Relaxed point defects in Ag2Al2Te3Se (C2)

Each is one defect in a periodic cell, named by the atoms that it adds and removes. Nearby atoms may have rearranged, and its site needn't be the most stable one. Unless it was free, the lattice is the bulk crystal's, which may come from another functional.

Ag in place of one Al atom (Ag13Al11Se6Te18, charge -2), loosely relaxed in r2SCAN+rVV10:
48
Lattice="-3.7167 9.434 -5.56 3.7167 9.434 5.56 5.7409 0 -11.0315" pbc="T T T"
Te 3.181 7.848 -12.563
Te 3.265 14.122 -12.434
Ag 1.026 9.472 -11.808
Te 5.678 10.692 -11.051
Ag 3.749 6.282 -10.365
Ag 3.815 12.63 -10.228
Te 1.711 10.93 -9.55
Ag 6.191 3.003 -8.883
Al 6.24 9.278 -8.936
Al 6.231 15.658 -8.919
Se 4.311 7.961 -8.312
Se 4.118 1.569 -8.243
Se 4.344 14.326 -8.224
Al 2.323 2.884 -7.608
Al 2.421 9.282 -7.644
Al 2.384 15.576 -7.616
Te 0.379 7.771 -7.041
Te 6.974 10.92 -7.036
Te 0.383 14.025 -6.998
Ag 4.866 6.303 -6.291
Ag -1.637 9.514 -6.311
Ag 4.927 12.607 -6.265
Te 2.881 4.433 -5.534
Te 2.974 10.726 -5.532
Te 2.844 17.029 -5.483
Ag 0.918 6.261 -4.773
Ag 7.428 9.435 -4.733
Ag 1.001 12.545 -4.724
Te -1.07 10.912 -4.055
Te 5.36 7.741 -3.979
Te 5.401 14.045 -3.951
Al 3.37 3.005 -3.396
Al 3.348 9.276 -3.376
Al 3.363 15.559 -3.38
Se 1.43 1.732 -2.774
Se 1.468 7.926 -2.765
Se 1.408 14.33 -2.76
Al -0.458 9.277 -2.22
Al -0.479 3.104 -2.145
Al -0.523 15.614 -2.02
Te 3.91 10.924 -1.429
Ag 1.975 6.257 -0.768
Ag 1.8 12.603 -0.784
Te -0.021 4.524 -0.091
Te 0.057 17.161 0.013
Ag 4.595 9.45 0.817
Te 2.471 14.087 1.438
Te 2.53 7.745 1.526

Ag in place of one Al atom (Ag13Al11Se6Te18, charge -1, atomic moments summing to 0.7 μB), relaxed in r2SCAN+rVV10:
48
Lattice="-3.7167 9.434 -5.56 3.7167 9.434 5.56 5.7409 0 -11.0315" pbc="T T T"
Te 3.193 7.834 -12.565
Te 3.274 14.095 -12.441
Ag 1.04 9.464 -11.798
Te 5.681 10.718 -11.039
Ag 3.757 6.3 -10.347
Ag 3.811 12.634 -10.205
Te 1.71 10.928 -9.545
Ag 6.205 3.034 -8.919
Al 6.231 9.281 -8.929
Al 6.228 15.639 -8.929
Se 4.169 1.56 -8.25
Se 4.312 7.952 -8.287
Se 4.333 14.328 -8.214
Al 2.358 2.884 -7.619
Al 2.404 9.276 -7.64
Al 2.377 15.589 -7.608
Te 0.37 7.755 -7.021
Te 6.952 10.915 -7.019
Te 0.365 14.037 -6.996
Ag 4.864 6.276 -6.283
Ag -1.655 9.487 -6.317
Ag 4.91 12.606 -6.259
Te 2.886 4.425 -5.533
Te 2.949 10.734 -5.524
Te 2.843 17.039 -5.478
Ag 0.929 6.247 -4.76
Ag 7.424 9.424 -4.725
Ag 1.02 12.562 -4.738
Te -1.067 10.933 -4.091
Te 5.356 7.736 -3.989
Te 5.414 14.051 -3.954
Al 3.365 3 -3.388
Al 3.357 9.289 -3.368
Al 3.356 15.558 -3.382
Se 1.427 1.724 -2.758
Se 1.452 7.96 -2.78
Se 1.404 14.32 -2.758
Al -0.5 3.073 -2.163
Al -0.47 9.3 -2.189
Al -0.526 15.62 -2.044
Te 3.943 10.928 -1.427
Ag 1.968 6.276 -0.795
Ag 1.825 12.597 -0.79
Te -0.015 4.53 -0.116
Te 0.041 17.148 0.009
Ag 4.593 9.453 0.824
Te 2.479 14.078 1.437
Te 2.518 7.754 1.509

Al in place of one Se atom (Ag12Al13Se5Te18, charge -1), relaxed in r2SCAN+rVV10:
48
Lattice="-3.7167 9.434 -5.56 3.7167 9.434 5.56 5.7409 0 -11.0315" pbc="T T T"
Te 3.332 7.67 -12.469
Ag 0.961 9.129 -12.49
Te 3.304 14.147 -12.499
Te 5.641 10.762 -10.882
Ag 3.856 6.196 -10.164
Ag 3.586 12.581 -10.207
Te 1.513 10.774 -9.865
Al 6.374 3.058 -8.898
Al 6.272 15.567 -8.886
Al 6.272 9.328 -8.763
Al 4.307 1.808 -8.272
Se 4.307 8.02 -8.274
Se 4.307 14.293 -8.274
Al 2.341 9.329 -7.784
Al 2.342 15.567 -7.662
Al 2.241 3.06 -7.649
Te 0.381 13.957 -7.077
Te 0.352 7.801 -7.043
Te 7.101 10.774 -6.684
Ag 4.759 6.196 -6.383
Ag -1.64 9.571 -6.253
Ag 5.028 12.581 -6.34
Te 2.972 10.762 -5.665
Te 2.729 17.082 -5.557
Te 2.701 4.551 -5.5
Ag 1.104 12.611 -4.774
Ag 0.743 6.355 -4.667
Te 5.283 7.671 -4.078
Ag 7.653 9.131 -4.056
Te -0.981 10.987 -3.982
Te 5.311 14.148 -4.049
Al 3.335 2.986 -3.51
Al 3.345 9.327 -3.474
Al 3.307 15.662 -3.444
Se 1.436 1.696 -2.758
Se 1.437 8.046 -2.757
Se 1.437 14.322 -2.758
Al -0.433 15.663 -2.071
Al -0.462 2.986 -2.006
Al -0.472 9.327 -2.042
Te 3.856 10.987 -1.533
Ag 2.128 6.354 -0.847
Ag 1.769 12.609 -0.743
Te 0.171 4.55 -0.015
Te 0.145 17.083 0.041
Ag 4.514 9.571 0.738
Te 2.521 7.801 1.528
Te 2.491 13.957 1.56

Al in place of one Se atom (Ag12Al13Se5Te18, charge -3), loosely relaxed in r2SCAN+rVV10:
48
Lattice="-3.7167 9.434 -5.56 3.7167 9.434 5.56 5.7409 0 -11.0315" pbc="T T T"
Te 3.258 14.07 -12.633
Te 3.127 7.862 -12.541
Ag 1.072 10.711 -12.478
Te 5.646 10.752 -11.069
Te 5.618 17.133 -11.042
Ag 3.75 6.195 -10.402
Ag 3.671 12.646 -10.296
Te 1.603 10.888 -9.662
Al 3.99 1.49 -9.411
Te 1.634 4.697 -9.449
Al 6.239 9.364 -8.931
Al 6.209 15.672 -8.938
Al 6.04 2.792 -8.846
Ag 3.922 18.053 -8.505
Se 4.292 8.015 -8.371
Se 4.31 14.296 -8.283
Al 2.653 2.742 -7.723
Al 2.383 9.332 -7.678
Al 2.348 15.579 -7.623
Te 0.272 7.89 -7.047
Te 0.376 14.004 -6.981
Te 7.017 10.85 -6.902
Ag 4.765 6.168 -6.482
Ag -1.844 9.552 -6.243
Ag 5.042 12.71 -6.237
Te 2.746 4.46 -5.569
Te 3.062 10.74 -5.567
Te 2.92 17.151 -5.594
Ag 0.847 6.336 -4.82
Ag 1.13 12.549 -4.726
Te 5.241 7.59 -4.083
Te -1.059 11.024 -4.052
Al 3.35 15.686 -3.467
Al 3.345 3.068 -3.446
Al 3.387 9.305 -3.367
Se 1.41 1.77 -2.782
Se 1.42 8.015 -2.815
Se 1.45 14.358 -2.775
Al -0.534 9.292 -2.198
Al -0.5 3.087 -2.066
Al -0.479 15.633 -2.117
Te 3.969 11.007 -1.497
Ag 2.039 6.364 -0.842
Ag 1.852 12.623 -0.757
Te 0.14 4.54 -0.012
Ag 4.632 9.513 0.717
Te 2.548 7.827 1.483
Te 2.473 14.092 1.507

Al in place of one Se atom (Ag12Al13Se5Te18, charge -2, atomic moments summing to 0.3 μB), relaxed in r2SCAN+rVV10:
48
Lattice="-3.7167 9.434 -5.56 3.7167 9.434 5.56 5.7409 0 -11.0315" pbc="T T T"
Te 3.342 7.645 -12.473
Ag 0.995 9.143 -12.459
Te 3.313 14.135 -12.527
Te 5.616 10.759 -10.94
Ag 3.578 12.587 -10.215
Ag 3.848 6.177 -10.139
Te 1.525 10.769 -9.831
Al 6.314 3.01 -8.899
Al 6.264 15.576 -8.896
Al 6.262 9.363 -8.804
Al 4.307 1.749 -8.274
Se 4.307 8.039 -8.273
Se 4.307 14.294 -8.274
Al 2.351 9.363 -7.744
Al 2.35 15.577 -7.651
Al 2.3 3.01 -7.648
Te 0.394 13.959 -7.069
Te 0.356 7.805 -7.036
Te 7.088 10.768 -6.716
Ag 4.767 6.177 -6.407
Ag -1.651 9.566 -6.281
Ag 5.035 12.587 -6.333
Te 2.997 10.758 -5.607
Te 2.743 17.097 -5.553
Te 2.689 4.561 -5.502
Ag 1.115 12.609 -4.765
Ag 0.743 6.355 -4.665
Te 5.272 7.647 -4.074
Ag 7.619 9.142 -4.086
Te -0.991 10.992 -4.02
Te 5.301 14.135 -4.021
Al 3.351 2.999 -3.519
Al 3.37 9.325 -3.426
Al 3.313 15.67 -3.446
Se 1.436 1.727 -2.758
Se 1.436 8.051 -2.758
Se 1.437 14.332 -2.757
Al -0.498 9.324 -2.09
Al -0.44 15.67 -2.07
Al -0.478 2.999 -1.996
Te 3.865 10.991 -1.495
Ag 2.132 6.355 -0.851
Ag 1.76 12.608 -0.75
Te 0.185 4.562 -0.014
Te 0.13 17.096 0.036
Ag 4.525 9.565 0.765
Te 2.517 7.805 1.52
Te 2.48 13.96 1.554

Al in place of one Se atom (Ag12Al13Se5Te18, charge -4, atomic moments summing to 0.4 μB), loosely relaxed in r2SCAN+rVV10:
48
Lattice="-3.7167 9.434 -5.56 3.7167 9.434 5.56 5.7409 0 -11.0315" pbc="T T T"
Te 3.239 14.072 -12.65
Te 3.183 7.893 -12.473
Ag 1.083 10.592 -12.503
Te 5.695 10.782 -11.063
Te 5.663 17.138 -11.141
Ag 3.758 6.164 -10.382
Ag 3.629 12.56 -10.353
Te 1.543 10.867 -9.659
Al 3.971 1.39 -9.414
Te 1.632 4.682 -9.426
Al 6.24 9.368 -8.926
Al 5.984 2.757 -8.833
Al 5.909 15.806 -8.847
Ag 4.085 17.852 -8.507
Se 4.289 8.038 -8.364
Se 4.309 14.071 -8.27
Al 2.69 2.701 -7.717
Al 2.371 9.339 -7.675
Al 2.607 15.721 -7.737
Te 0.497 14.153 -7.075
Te 0.291 7.869 -7.024
Te 7.069 10.821 -6.891
Ag 4.757 6.177 -6.46
Ag -1.801 9.586 -6.296
Ag 5.063 12.612 -6.171
Te 2.738 4.456 -5.584
Te 2.982 10.778 -5.57
Te 2.921 17.154 -5.512
Ag 0.797 6.283 -4.782
Ag 1.019 12.616 -4.848
Te 5.214 7.689 -4.147
Te -1.077 11.022 -4.045
Al 3.371 3.138 -3.428
Al 3.36 9.324 -3.387
Al 3.326 15.66 -3.438
Se 1.414 1.856 -2.781
Se 1.415 8.024 -2.822
Se 1.443 14.288 -2.782
Al -0.51 9.303 -2.173
Al -0.466 15.609 -2.157
Al -0.531 3.152 -2.095
Te 3.97 10.998 -1.486
Ag 2.062 6.341 -0.871
Ag 1.916 12.674 -0.671
Te 0.164 4.536 -0.004
Ag 4.629 9.537 0.775
Te 2.537 7.823 1.46
Te 2.331 14.218 1.585

Al in place of one Te atom (Ag12Al13Se6Te17, charge +3), relaxed in r2SCAN+rVV10:
48
Lattice="-3.7167 9.434 -5.56 3.7167 9.434 5.56 5.7409 0 -11.0315" pbc="T T T"
Al 2.665 11.922 -13.499
Te 3.205 7.792 -12.581
Ag 1.058 9.407 -11.805
Te 5.737 16.956 -11.035
Ag 3.599 12.601 -10.805
Ag 3.555 6.506 -10.214
Te 1.712 10.946 -9.607
Al 6.156 9.282 -8.882
Al 6.084 15.509 -8.892
Se 4.167 14.135 -8.482
Se 4.259 1.579 -8.343
Se 4.283 7.968 -8.185
Al 2.327 15.497 -7.651
Al 2.4 2.944 -7.622
Al 2.366 9.343 -7.642
Te 6.74 4.927 -7.266
Te 0.293 7.853 -7.123
Te 6.931 10.991 -7.059
Te 0.259 13.968 -6.971
Ag 4.752 12.637 -6.398
Ag -1.8 9.386 -6.124
Ag 4.668 6.396 -6.037
Te 2.87 4.395 -5.517
Te 2.869 10.784 -5.517
Te 2.865 16.92 -5.517
Ag 1.071 6.394 -4.996
Ag 7.536 9.387 -4.911
Ag 0.989 12.638 -4.635
Te 5.478 13.968 -4.065
Te -1.192 10.993 -3.978
Te 5.446 7.855 -3.912
Te -1.004 4.926 -3.767
Al 3.34 2.944 -3.413
Al 3.373 9.342 -3.392
Al 3.408 15.497 -3.385
Se 1.456 7.967 -2.849
Se 1.479 1.582 -2.69
Se 1.569 14.136 -2.551
Al -0.416 9.285 -2.156
Al -0.35 15.509 -2.147
Te 4.03 10.947 -1.428
Ag 2.17 6.496 -0.82
Ag 2.14 12.6 -0.231
Al -0.019 5.465 -0.026
Te -0.001 10.759 -0.002
Ag 4.679 9.411 0.774
Te 2.534 7.791 1.541
Al 3.073 11.919 2.46

Al in place of one Te atom (Ag12Al13Se6Te17, charge -1), relaxed in r2SCAN+rVV10:
48
Lattice="-3.7167 9.434 -5.56 3.7167 9.434 5.56 5.7409 0 -11.0315" pbc="T T T"
Te 3.148 7.804 -12.574
Te 3.315 14.006 -12.506
Ag 1.092 9.453 -11.704
Ag 4.43 6.428 -10.476
Ag 3.863 12.582 -10.213
Te 2.016 4.773 -9.599
Te 1.697 10.991 -9.499
Al 6.153 3.013 -8.939
Al 6.241 9.268 -8.872
Al 6.165 15.558 -8.906
Se 4.3 7.982 -8.251
Se 4.3 1.61 -8.193
Se 4.212 14.285 -8.199
Al 2.436 3.007 -7.679
Al 2.404 9.319 -7.613
Al 2.23 15.558 -7.605
Te 0.378 7.762 -7.024
Te 6.939 10.917 -6.993
Ag 4.91 6.221 -6.3
Ag -1.732 9.443 -6.324
Ag 4.916 12.642 -6.18
Te 2.87 4.451 -5.519
Te 2.868 10.833 -5.519
Te 2.869 17.006 -5.517
Ag 0.822 12.64 -4.857
Ag 0.827 6.216 -4.738
Ag 7.469 9.442 -4.711
Te 5.358 7.762 -4.012
Te -1.201 10.917 -4.042
Al 3.301 3.008 -3.358
Al 3.332 9.32 -3.424
Al 3.506 15.558 -3.43
Se 1.437 1.609 -2.844
Se 1.435 7.982 -2.787
Se 1.524 14.284 -2.837
Al -0.504 9.269 -2.164
Al -0.415 3.012 -2.096
Al -0.428 15.558 -2.131
Te 4.04 10.99 -1.536
Te 3.721 4.773 -1.438
Ag 1.876 12.584 -0.821
Ag 1.301 6.433 -0.561
Al -0.002 4.342 -0.002
Te -0.001 10.684 -0.002
Te -0.001 17.036 -0.003
Ag 4.644 9.452 0.668
Te 2.588 7.803 1.537
Te 2.422 14.005 1.473

Al in place of one Te atom (Ag12Al13Se6Te17, charge -3), relaxed in r2SCAN+rVV10:
48
Lattice="-3.7167 9.434 -5.56 3.7167 9.434 5.56 5.7409 0 -11.0315" pbc="T T T"
Te 3.19 7.771 -12.555
Te 3.214 13.999 -12.514
Ag 1.091 9.42 -11.815
Ag 3.959 6.235 -10.304
Ag 3.854 12.576 -10.258
Te 1.727 4.679 -9.568
Te 1.697 10.943 -9.563
Al 6.093 3.165 -9.153
Al 6.307 15.579 -8.952
Al 6.211 9.238 -8.868
Se 4.237 7.976 -8.266
Se 4.385 14.282 -8.278
Se 4.304 1.69 -8.227
Al 2.398 2.999 -7.665
Al 2.404 15.505 -7.654
Al 2.371 9.322 -7.616
Te 6.987 10.911 -7.054
Te 0.338 7.769 -7.044
Ag 4.878 6.281 -6.295
Ag -1.716 9.51 -6.315
Ag 4.94 12.577 -6.278
Te 2.869 4.456 -5.519
Te 2.865 10.834 -5.519
Te 2.871 16.983 -5.518
Ag 0.789 12.582 -4.762
Ag 0.857 6.28 -4.742
Ag 7.455 9.507 -4.721
Te 5.4 7.769 -3.994
Te -1.251 10.909 -3.98
Al 3.339 3.001 -3.371
Al 3.368 9.323 -3.423
Al 3.331 15.505 -3.381
Se 1.434 1.69 -2.809
Se 1.502 7.976 -2.773
Se 1.35 14.282 -2.76
Al -0.473 9.235 -2.168
Al -0.569 15.58 -2.08
Al -0.355 3.165 -1.883
Te 4.001 4.685 -1.47
Te 4.04 10.942 -1.474
Ag 1.883 12.578 -0.781
Ag 1.769 6.253 -0.724
Al 0 4.697 -0.003
Te -0.002 10.657 -0.003
Te -0.001 17.084 0
Ag 4.653 9.421 0.777
Te 2.551 7.776 1.526
Te 2.523 13.997 1.478

Al in place of one Te atom (Ag12Al13Se6Te17, charge +2, atomic moments summing to 0.5 μB), loosely relaxed in r2SCAN+rVV10:
48
Lattice="-3.7167 9.434 -5.56 3.7167 9.434 5.56 5.7409 0 -11.0315" pbc="T T T"
Al 2.73 11.823 -13.303
Te 3.227 7.811 -12.573
Ag 1.138 9.542 -11.789
Te 5.681 10.731 -10.99
Ag 3.574 12.638 -10.755
Ag 3.789 6.357 -10.278
Te 1.803 4.578 -9.624
Te 1.71 10.973 -9.51
Al 6.058 15.578 -8.9
Al 6.166 9.247 -8.821
Se 4.289 1.629 -8.359
Se 4.163 14.19 -8.434
Se 4.264 7.928 -8.22
Al 2.447 2.984 -7.62
Al 2.393 9.313 -7.594
Al 2.332 15.567 -7.591
Te 6.78 4.91 -7.291
Te 6.946 11.002 -7.064
Te 0.327 7.824 -7.046
Ag 4.77 12.628 -6.377
Ag 4.726 6.371 -6.073
Ag -1.747 9.422 -6.125
Te 2.864 4.428 -5.486
Te 2.871 10.788 -5.483
Te 2.896 17.04 -5.478
Ag 0.927 6.303 -4.881
Ag 7.519 9.417 -4.909
Ag 0.996 12.69 -4.649
Te 5.461 7.843 -3.928
Te -1.168 11.024 -3.947
Te -1.1 4.832 -3.648
Al 3.344 2.993 -3.355
Al 3.398 9.324 -3.375
Al 3.453 15.549 -3.383
Se 1.49 7.955 -2.786
Se 1.482 1.763 -2.527
Se 1.605 14.184 -2.548
Al -0.373 9.312 -2.164
Al -0.345 15.534 -2.141
Te 3.967 4.635 -1.387
Te 4.129 10.922 -1.43
Al -0.402 5.315 -1.004
Ag 1.891 6.337 -0.698
Ag 2.097 12.493 -0.373
Te 0.015 17.004 -0.009
Ag 4.657 9.522 0.95
Te 2.557 7.791 1.543
Al 3.012 11.546 2.079

Al in place of one Te atom (Ag12Al13Se6Te17, charge -2, atomic moments summing to 0.3 μB), relaxed in r2SCAN+rVV10:
48
Lattice="-3.7167 9.434 -5.56 3.7167 9.434 5.56 5.7409 0 -11.0315" pbc="T T T"
Te 3.145 7.818 -12.583
Te 3.275 14.009 -12.505
Ag 1.057 9.431 -11.698
Al 5.738 4.378 -11.034
Ag 4.39 6.411 -10.492
Ag 3.867 12.577 -10.23
Te 1.963 4.782 -9.587
Te 1.692 10.988 -9.506
Al 6.135 3.048 -8.991
Al 6.222 9.249 -8.866
Al 6.213 15.565 -8.919
Se 4.271 7.967 -8.265
Se 4.307 1.615 -8.178
Se 4.28 14.274 -8.225
Al 2.437 3.014 -7.692
Al 2.393 9.317 -7.616
Al 2.278 15.51 -7.634
Te 0.353 7.777 -7.034
Te 6.942 10.919 -7.026
Ag 4.891 6.246 -6.285
Ag -1.739 9.482 -6.315
Ag 4.929 12.634 -6.179
Te 2.868 4.445 -5.517
Te 2.868 10.831 -5.52
Te 2.869 16.956 -5.518
Ag 0.808 12.632 -4.857
Ag 0.846 6.247 -4.751
Ag 7.475 9.482 -4.721
Te 5.382 7.776 -4.003
Te -1.205 10.919 -4.01
Al 3.343 9.318 -3.422
Al 3.459 15.51 -3.402
Al 3.3 3.014 -3.342
Se 1.43 1.615 -2.858
Se 1.466 7.967 -2.771
Se 1.457 14.273 -2.811
Al -0.486 9.248 -2.171
Al -0.476 15.565 -2.117
Al -0.398 3.048 -2.045
Te 4.045 10.987 -1.531
Te 3.774 4.782 -1.447
Ag 1.872 12.577 -0.806
Ag 1.341 6.414 -0.543
Te -0.003 10.665 -0.004
Te -0.002 17.051 -0.002
Ag 4.68 9.43 0.663
Te 2.591 7.817 1.547
Te 2.462 14.009 1.469

Al in place of one Ag atom (Ag11Al13Se6Te18, charge +2), loosely relaxed in r2SCAN+rVV10:
48
Lattice="-3.7167 9.434 -5.56 3.7167 9.434 5.56 5.7409 0 -11.0315" pbc="T T T"
Te 3.137 7.847 -12.523
Te 3.229 14.083 -12.527
Al 1.133 9.42 -11.816
Te 5.708 4.438 -10.973
Ag 3.754 6.301 -10.269
Ag 3.77 12.573 -10.294
Te 1.655 10.858 -9.652
Al 6.155 15.561 -8.958
Al 6.287 2.992 -8.86
Al 6.286 9.298 -8.901
Se 4.345 7.985 -8.317
Se 4.272 14.25 -8.276
Se 4.334 1.573 -8.102
Al 2.355 15.586 -7.746
Al 2.309 2.973 -7.578
Al 2.421 9.224 -7.638
Te 0.368 14.042 -7.052
Te 0.346 7.786 -7.022
Te 6.943 10.902 -6.94
Ag 4.839 6.31 -6.319
Ag -1.758 9.45 -6.335
Ag 4.824 12.548 -6.299
Te 2.835 10.754 -5.559
Te 2.931 17.124 -5.588
Te 2.857 4.503 -5.539
Ag 0.887 6.322 -4.74
Ag 7.496 9.428 -4.674
Ag 0.913 12.605 -4.749
Te 5.352 7.805 -4.053
Te -1.173 10.919 -4.066
Te 5.43 14.006 -4.024
Al 3.302 3.036 -3.44
Al 3.294 9.295 -3.414
Al 3.447 15.578 -3.374
Se 1.431 1.717 -2.75
Se 1.474 14.329 -2.812
Se 1.389 7.981 -2.72
Al -0.504 3.004 -2.092
Al -0.451 9.386 -2.089
Al -0.466 15.597 -2.14
Te 3.989 10.91 -1.459
Ag 1.96 6.243 -0.755
Ag 1.973 12.691 -0.762
Te 0.039 10.805 0.036
Te -0.003 17.063 -0.008
Ag 4.624 9.482 0.822
Te 2.565 7.766 1.477
Te 2.513 14.108 1.568

Al in place of one Ag atom (Ag11Al13Se6Te18, charge +1, atomic moments summing to 0.5 μB), relaxed in r2SCAN+rVV10:
48
Lattice="-3.7167 9.434 -5.56 3.7167 9.434 5.56 5.7409 0 -11.0315" pbc="T T T"
Te 3.103 7.874 -12.522
Te 3.224 14.095 -12.518
Al 0.882 9.422 -11.999
Te 5.753 10.766 -10.983
Ag 3.719 6.335 -10.27
Ag 3.712 12.525 -10.294
Te 1.615 10.787 -9.691
Al 6.317 3.149 -8.979
Al 6.283 9.28 -8.884
Al 6.173 15.583 -8.922
Se 4.408 1.803 -8.281
Se 4.339 7.978 -8.283
Se 4.277 14.244 -8.303
Al 2.37 15.558 -7.662
Al 2.384 3.016 -7.622
Al 2.394 9.229 -7.65
Te 0.363 14.009 -7.056
Te 0.337 7.755 -7.014
Te 6.964 10.905 -6.94
Ag 4.845 6.324 -6.264
Ag -1.743 9.453 -6.344
Ag 4.846 12.563 -6.316
Te 2.863 10.754 -5.561
Te 2.865 4.498 -5.522
Te 2.887 16.929 -5.44
Ag 0.898 6.322 -4.719
Ag 0.92 12.594 -4.743
Ag 7.511 9.456 -4.631
Te -1.192 10.947 -4.076
Te 5.392 7.798 -3.989
Te 5.41 14.02 -4.022
Al 3.332 2.991 -3.447
Al 3.338 9.322 -3.404
Al 3.362 15.467 -3.299
Se 1.426 1.708 -2.767
Se 1.398 8.041 -2.749
Se 1.413 14.216 -2.695
Al -0.489 3.022 -2.109
Al -0.501 9.38 -2.101
Al -0.471 15.59 -2.094
Te 4.082 10.912 -1.448
Ag 2.039 6.332 -0.819
Ag 1.993 12.573 -0.692
Te 0.007 4.577 -0.056
Te 0.008 17.076 0.013
Ag 4.674 9.419 0.809
Te 2.572 7.757 1.507
Te 2.512 14.109 1.55

One interstitial Ag atom (Ag25Al24Se12Te36, charge +1), relaxed in r2SCAN+rVV10:
97
Lattice="-0.8462 9.434 -11.0758 13.1743 -6.2893 0.0886 -7.4334 -6.2893 -11.1201" pbc="T T T"
Se 3.444 -1.441 -19.364
Se -3.193 1.667 -19.371
Al 1.536 -0.142 -18.699
Al -5.098 3.01 -18.744
Te -0.513 -1.647 -18.115
Te -7.12 1.48 -18.141
Ag 3.979 -3.127 -17.368
Ag -2.607 -0.008 -17.38
Te 2.014 -4.959 -16.606
Te -4.585 -1.819 -16.643
Te 2.019 1.353 -16.608
Te -4.571 4.491 -16.646
Ag 0.049 -3.146 -15.861
Ag -6.538 0.012 -15.872
Ag 6.637 0.02 -15.783
Ag 0.048 3.154 -15.814
Te 4.542 -7.943 -15.096
Te -2.048 -4.789 -15.141
Te 4.536 -1.648 -15.103
Te -2.061 1.507 -15.146
Al 2.49 -6.445 -14.51
Al -4.096 -3.279 -14.527
Al 2.52 -0.107 -14.488
Al -4.091 3.027 -14.524
Se -6.009 -4.589 -13.874
Se 0.553 -1.393 -13.913
Se 0.583 -7.744 -13.837
Se 7.16 -4.574 -13.804
Se 7.166 1.703 -13.795
Se 0.572 4.85 -13.842
Al -1.352 -6.451 -13.252
Al 5.23 -9.583 -13.174
Al 5.265 -3.243 -13.163
Al -1.366 -0.104 -13.21
Al 5.249 3.013 -13.162
Al -1.35 6.158 -13.198
Te 3.214 -4.795 -12.581
Te -3.381 -1.652 -12.604
Te -3.379 4.631 -12.585
Te 3.207 1.498 -12.547
Ag 1.121 -2.98 -11.954
Ag 1.127 -9.447 -11.862
Ag -5.469 -6.285 -11.886
Ag 1.119 3.164 -11.852
Ag 7.728 -6.251 -11.813
Ag 7.717 0.019 -11.806
Te 5.799 -8.131 -11.054
Te -0.951 -4.962 -11.085
Te -0.85 1.34 -11.088
Te -0.855 7.621 -11.082
Te 5.744 -1.804 -11.036
Te 5.731 4.478 -11.042
Ag 3.836 -6.396 -10.32
Ag -2.885 -3.073 -10.297
Ag 3.806 0.036 -10.29
Ag -2.814 3.163 -10.315
Ag 3.755 6.276 -10.266
Ag 10.351 3.145 -10.226
Ag 1.671 -4.732 -9.897
Te 1.626 -7.956 -9.579
Te -4.924 -4.808 -9.618
Te 1.654 4.63 -9.577
Te 8.271 -4.8 -9.535
Te 1.697 -1.621 -9.543
Te 8.252 1.491 -9.535
Al -0.396 -0.117 -8.963
Al -0.377 6.153 -8.963
Al 6.223 -9.577 -8.901
Al -0.455 -6.468 -8.944
Al 6.249 -3.273 -8.925
Al 6.22 3.01 -8.925
Se 4.307 -4.583 -8.273
Se -2.292 -1.438 -8.306
Se 4.294 1.708 -8.282
Se 10.878 -1.444 -8.232
Al 8.956 -6.416 -7.592
Al 2.418 -3.231 -7.565
Al 8.956 -0.135 -7.609
Al 2.366 3.011 -7.649
Te 6.929 -7.948 -6.983
Te 0.341 -4.805 -7.034
Te 6.928 -1.663 -6.982
Te 0.34 1.476 -7.028
Ag 4.86 -6.28 -6.275
Ag -1.743 -3.129 -6.318
Ag 4.863 0.027 -6.295
Ag 11.431 -3.135 -6.247
Te 9.459 -4.955 -5.479
Te 2.886 -1.776 -5.469
Ag 7.495 -3.141 -4.715
Ag 0.88 0.022 -4.743
Te -1.199 -1.654 -4.056
Te 5.393 -4.792 -4.015
Al 9.934 -6.428 -3.363
Al 3.356 -3.292 -3.375
Te 4.059 -1.662 -1.452
Te 10.645 -4.817 -1.422
